Relaxed surfaces of Cu2CdSnTe4 (I-42m)

Miller indices refer to the conventional cell with roughly a = 6.3 Å, c = 12.5 Å. A slab's termination, or an adsorbate's site, needn't be the most stable one. Unless it was free, the lattice is the bulk crystal's, which may come from another functional.

A (110) slab (3 Cd, 6 Cu, 3 Sn and 12 Te atoms), relaxed in r2SCAN+rVV10:
24
Lattice="7.5574 0 0 -2.4269 7.1571 0 0 0 27.589" pbc="T T F"
Te 1.415 4.488 6.884
Cu -0.732 4.182 7.902
Te 2.777 0.747 9.163
Sn 2.318 3.507 9.232
Te 5.041 4.308 9.536
Cd -2.115 7.025 9.932
Te 1.099 4.544 11.547
Cu 1.139 7.137 11.483
Te 5.989 1 11.62
Cu 6.307 3.547 11.644
Te 2.588 0.675 13.795
Cd 2.472 3.507 13.795
Te 5.177 4.342 13.795
Sn 5.001 7.13 13.795
Cu 6.307 3.547 15.945
Te 5.989 1 15.969
Te 1.099 4.544 16.042
Cu 1.139 7.137 16.106
Cd -2.115 7.025 17.657
Te 5.041 4.308 18.053
Te 2.777 0.747 18.427
Sn 2.318 3.507 18.358
Cu -0.732 4.182 19.687
Te 1.415 4.488 20.705

A (110) slab (5 Cd, 10 Cu, 5 Sn and 20 Te atoms), relaxed in r2SCAN+rVV10 with the first 16 atoms held:
40
Lattice="7.5574 0 0 -2.4269 7.1571 0 0 0 34.2099" pbc="T T F"
Cu 3.779 0 13.795
Te 6.137 1.018 13.811
Cu -1.213 3.579 13.795
Te 1.144 4.597 13.778
Sn 0 0 15.996
Te 2.694 0.758 15.996
Cd 2.565 3.579 15.996
Te 5.278 4.363 15.996
Cu 3.779 0 18.198
Te 6.137 1.018 18.181
Cu -1.213 3.579 18.198
Te 1.144 4.597 18.214
Cd 0 0 20.399
Te 2.713 0.784 20.399
Sn 2.565 3.579 20.399
Te 5.259 4.336 20.399
Sn 7.454 0.074 6.875
Te 2.711 0.583 7.131
Te 5.449 4.403 7.131
Cd 3.039 3.239 7.749
Te 6.196 0.976 9.33
Cu 3.81 0.017 9.376
Cu 6.338 3.543 9.376
Te 1.165 4.582 9.396
Cd 7.553 0.003 11.563
Te 2.714 0.776 11.595
Sn 2.57 3.575 11.601
Te 5.267 4.337 11.595
Te 6.157 1.004 22.607
Cu -1.208 3.572 22.585
Te 1.153 4.591 22.6
Cu 1.36 7.154 22.585
Te 2.666 0.869 24.718
Te 5.164 4.353 24.718
Sn -2.423 7.154 24.832
Cd 2.378 3.713 25.069
Cu -0.833 3.35 26.41
Cu 1.691 6.87 26.41
Te 6.221 0.958 27.032
Te 1.092 4.635 27.305
